Relaxed structures: Fm-3m Co2MnGa(111) on P63/mmc Ru(0001)

3 cells of Co2MnGa(111) on 7 of Ru(0001), with [11-2] along [5-4-10]; the film is strained by +3.0% and +3.0% in the plane and −3.3% along its normal. The learned potential PET-MAD placed the film on the substrate, for up to three pairs of terminations. DFT then relaxed up to 6 Å on each side of the interface, with the rest of the substrate held and the rest of the film rigid, and the same atoms of each slab alone.

The interface (24 Co, 12 Ga, 12 Mn and 42 Ru atoms), relaxed in r2SCAN+rVV10:
90
Lattice="-1.3496 7.0126 0 -5.3983 -4.6751 0 0 0 38.4" pbc="T T F"
Ru -5.397 -3.118 7.101
Ru -4.048 -0.78 7.101
Ru -1.349 -0.78 7.101
Ru -5.397 1.557 7.101
Ru -2.698 1.557 7.101
Ru -4.048 3.895 7.101
Ru -1.349 3.895 7.101
Ru -5.398 -1.558 9.154
Ru -2.699 -1.558 9.154
Ru -4.049 0.779 9.154
Ru -1.349 0.78 9.154
Ru -5.398 3.117 9.154
Ru -2.699 3.117 9.154
Ru -1.349 5.455 9.154
Ru -5.399 -3.118 11.305
Ru -4.049 -0.78 11.305
Ru -1.35 -0.78 11.305
Ru -5.399 1.557 11.305
Ru -2.7 1.557 11.305
Ru -4.049 3.895 11.305
Ru -1.35 3.895 11.305
Ru -5.402 -1.559 13.442
Ru -2.712 -1.554 13.448
Ru -4.053 0.771 13.45
Ru -1.344 0.784 13.449
Ru -5.409 3.119 13.449
Ru -2.696 3.121 13.448
Ru -1.352 5.443 13.449
Ru -1.352 -0.779 15.533
Ru -2.689 1.562 15.549
Ru -4.058 3.903 15.549
Ru -5.402 -3.098 15.606
Ru -4.066 -0.791 15.606
Ru -5.403 1.547 15.551
Ru -1.336 3.888 15.608
Ru -2.661 -1.534 17.637
Ru -1.351 0.733 17.637
Ru -4.012 0.78 17.619
Ru -5.418 3.085 17.619
Ru -2.721 3.148 17.62
Ru -1.392 5.479 17.638
Ru -5.401 -1.558 17.847
Co -5.386 1.24 19.592
Co -2.43 1.729 19.593
Co -4.328 4.046 19.592
Mn -5.343 -3.702 19.91
Mn -3.569 -0.439 19.91
Mn -1.882 4.144 19.908
Co -1.349 -0.778 20.762
Co -5.399 -1.558 20.915
Co -4.05 2.339 21.062
Ga -3.154 -2.253 21.884
Ga -5.921 0.736 21.884
Ga -1.728 1.521 21.884
Co -4.915 -3.902 22.507
Co -3.613 0.037 22.506
Co -2.276 3.87 22.506
Mn -5.402 -1.557 23.387
Mn -1.353 -0.778 23.354
Mn -4.052 2.339 23.469
Co -3.152 -2.329 24.232
Co -5.858 0.778 24.232
Co -1.798 1.557 24.231
Ga -4.952 -3.894 25.037
Ga -3.602 0.002 25.037
Ga -2.253 3.898 25.037
Co -5.402 -1.556 25.827
Co -1.353 -0.777 25.827
Co -4.052 2.339 25.827
Mn -3.152 -2.336 26.617
Mn -5.851 0.781 26.617
Mn -1.803 1.56 26.617
Co -4.952 -3.894 27.406
Co -3.602 0.002 27.406
Co -2.253 3.898 27.406
Ga -5.402 -1.556 28.196
Ga -1.353 -0.777 28.196
Ga -4.052 2.339 28.196
Co -3.152 -2.336 28.986
Co -5.851 0.781 28.986
Co -1.803 1.56 28.986
Mn -4.952 -3.894 29.776
Mn -3.602 0.002 29.776
Mn -2.253 3.898 29.776
Co -5.402 -1.556 30.566
Co -1.353 -0.777 30.566
Co -4.052 2.339 30.566
Ga -3.152 -2.336 31.355
Ga -5.851 0.781 31.355
Ga -1.803 1.56 31.355

The strained slab of Fm-3m Co2MnGa(111) alone (24 Co, 12 Ga and 12 Mn atoms), relaxed in r2SCAN+rVV10:
48
Lattice="-1.3496 7.0126 0 -5.3983 -4.6751 0 0 0 25.6" pbc="T T F"
Co -3.156 -2.349 6.831
Co -5.856 0.768 6.831
Co -1.807 1.547 6.831
Mn -4.95 -3.909 7.594
Mn -3.6 -0.013 7.594
Mn -2.251 3.883 7.594
Co -5.397 -1.57 8.138
Co -1.348 -0.791 8.138
Co -4.047 2.326 8.138
Ga -3.15 -2.349 9.203
Ga -5.849 0.768 9.203
Ga -1.8 1.547 9.203
Co -4.953 -3.905 9.979
Co -3.603 -0.009 9.979
Co -2.254 3.887 9.979
Mn -5.405 -1.567 10.739
Mn -1.356 -0.788 10.739
Mn -4.055 2.329 10.739
Co -3.155 -2.347 11.586
Co -5.854 0.77 11.586
Co -1.806 1.549 11.586
Ga -4.955 -3.905 12.405
Ga -3.605 -0.009 12.405
Ga -2.255 3.887 12.405
Co -5.404 -1.568 13.195
Co -1.356 -0.788 13.195
Co -4.055 2.328 13.195
Mn -3.155 -2.347 13.985
Mn -5.854 0.77 13.985
Mn -1.806 1.549 13.985
Co -4.955 -3.905 14.775
Co -3.605 -0.009 14.775
Co -2.255 3.887 14.775
Ga -5.404 -1.568 15.564
Ga -1.356 -0.788 15.564
Ga -4.055 2.328 15.564
Co -3.155 -2.347 16.354
Co -5.854 0.77 16.354
Co -1.806 1.549 16.354
Mn -4.955 -3.905 17.144
Mn -3.605 -0.009 17.144
Mn -2.255 3.887 17.144
Co -5.404 -1.568 17.934
Co -1.356 -0.788 17.934
Co -4.055 2.328 17.934
Ga -3.155 -2.347 18.724
Ga -5.854 0.77 18.724
Ga -1.806 1.549 18.724

The interface (24 Co, 12 Ga, 12 Mn and 42 Ru atoms), relaxed in r2SCAN+rVV10:
90
Lattice="-1.3496 7.0126 0 -5.3983 -4.6751 0 0 0 38.4" pbc="T T F"
Ru -5.397 -3.118 7.024
Ru -4.048 -0.78 7.024
Ru -1.349 -0.78 7.024
Ru -5.397 1.557 7.024
Ru -2.698 1.557 7.024
Ru -4.048 3.895 7.024
Ru -1.349 3.895 7.024
Ru -5.398 -1.558 9.076
Ru -2.699 -1.558 9.076
Ru -4.049 0.779 9.076
Ru -1.349 0.78 9.076
Ru -5.398 3.117 9.076
Ru -2.699 3.117 9.076
Ru -1.349 5.455 9.076
Ru -5.399 -3.118 11.228
Ru -4.049 -0.78 11.228
Ru -1.35 -0.78 11.228
Ru -5.399 1.557 11.228
Ru -2.7 1.557 11.228
Ru -4.049 3.895 11.228
Ru -1.35 3.895 11.228
Ru -5.397 -1.559 13.379
Ru -2.706 -1.562 13.379
Ru -4.034 0.776 13.378
Ru -1.358 0.795 13.38
Ru -5.402 3.125 13.377
Ru -2.712 3.105 13.379
Ru -1.355 5.455 13.378
Ru -5.402 -3.111 15.508
Ru -4.045 -0.779 15.507
Ru -1.369 -0.759 15.465
Ru -5.372 1.566 15.454
Ru -4.05 3.895 15.506
Ru -1.359 3.873 15.466
Ru -2.698 1.559 15.579
Ru -1.343 5.466 17.401
Ru -5.426 -1.543 17.569
Ru -2.678 -1.542 17.571
Ru -1.319 0.743 17.634
Ru -4.104 0.776 17.622
Ru -5.396 3.091 17.556
Ru -2.676 3.165 17.638
Ga -4.069 -2.373 19.578
Ga -2.731 1.53 19.614
Ga -1.399 5.387 19.731
Co -2.289 -0.791 20.038
Co -4.975 2.286 20.016
Co -0.936 3.049 20.034
Mn -4.532 -0.043 21.026
Mn -0.477 0.736 21.031
Mn -3.188 3.852 21.028
Co -4.079 -2.377 21.882
Co -2.732 1.517 21.909
Co -1.382 5.41 21.967
Ga -2.289 -0.816 22.659
Ga -4.974 2.304 22.654
Ga -0.928 3.065 22.658
Co -4.535 -0.037 23.483
Co -0.478 0.734 23.486
Co -3.177 3.86 23.484
Mn -4.079 -2.376 24.307
Mn -2.729 1.519 24.314
Mn -1.379 5.415 24.334
Co -2.28 -0.819 25.129
Co -4.979 2.298 25.129
Co -0.93 3.077 25.129
Ga -4.529 -0.039 25.919
Ga -0.48 0.74 25.919
Ga -3.179 3.856 25.919
Co -4.079 -2.377 26.708
Co -2.73 1.519 26.708
Co -1.38 5.415 26.708
Mn -2.28 -0.819 27.498
Mn -4.979 2.298 27.498
Mn -0.93 3.077 27.498
Co -4.529 -0.039 28.288
Co -0.48 0.74 28.288
Co -3.179 3.856 28.288
Ga -4.079 -2.377 29.078
Ga -2.73 1.519 29.078
Ga -1.38 5.415 29.078
Co -2.28 -0.819 29.867
Co -4.979 2.298 29.867
Co -0.93 3.077 29.867
Mn -4.529 -0.039 30.657
Mn -0.48 0.74 30.657
Mn -3.179 3.856 30.657
Co -4.079 -2.377 31.447
Co -2.73 1.519 31.447
Co -1.38 5.415 31.447

The strained slab of Fm-3m Co2MnGa(111) alone (24 Co, 12 Ga and 12 Mn atoms), relaxed in r2SCAN+rVV10:
48
Lattice="-1.3496 7.0126 0 -5.3983 -4.6751 0 0 0 25.6" pbc="T T F"
Ga -4.077 -2.369 6.857
Ga -2.727 1.527 6.857
Ga -1.377 5.422 6.857
Co -2.278 -0.811 7.409
Co -4.977 2.306 7.409
Co -0.928 3.085 7.409
Mn -4.526 -0.032 8.341
Mn -0.477 0.747 8.341
Mn -3.176 3.864 8.341
Co -4.075 -2.37 9.183
Co -2.725 1.526 9.183
Co -1.375 5.422 9.183
Ga -2.276 -0.811 9.966
Ga -4.975 2.305 9.966
Ga -0.926 3.085 9.966
Co -4.526 -0.032 10.745
Co -0.478 0.747 10.745
Co -3.177 3.864 10.745
Mn -4.073 -2.371 11.599
Mn -2.723 1.525 11.599
Mn -1.374 5.421 11.599
Co -2.272 -0.813 12.405
Co -4.972 2.304 12.405
Co -0.923 3.083 12.405
Ga -4.522 -0.033 13.195
Ga -0.473 0.746 13.195
Ga -3.172 3.862 13.195
Co -4.072 -2.371 13.985
Co -2.722 1.525 13.985
Co -1.373 5.421 13.985
Mn -2.272 -0.813 14.775
Mn -4.972 2.304 14.775
Mn -0.923 3.083 14.775
Co -4.522 -0.033 15.564
Co -0.473 0.746 15.564
Co -3.172 3.862 15.564
Ga -4.072 -2.371 16.354
Ga -2.722 1.525 16.354
Ga -1.373 5.421 16.354
Co -2.272 -0.813 17.144
Co -4.972 2.304 17.144
Co -0.923 3.083 17.144
Mn -4.522 -0.033 17.934
Mn -0.473 0.746 17.934
Mn -3.172 3.862 17.934
Co -4.072 -2.371 18.724
Co -2.722 1.525 18.724
Co -1.373 5.421 18.724
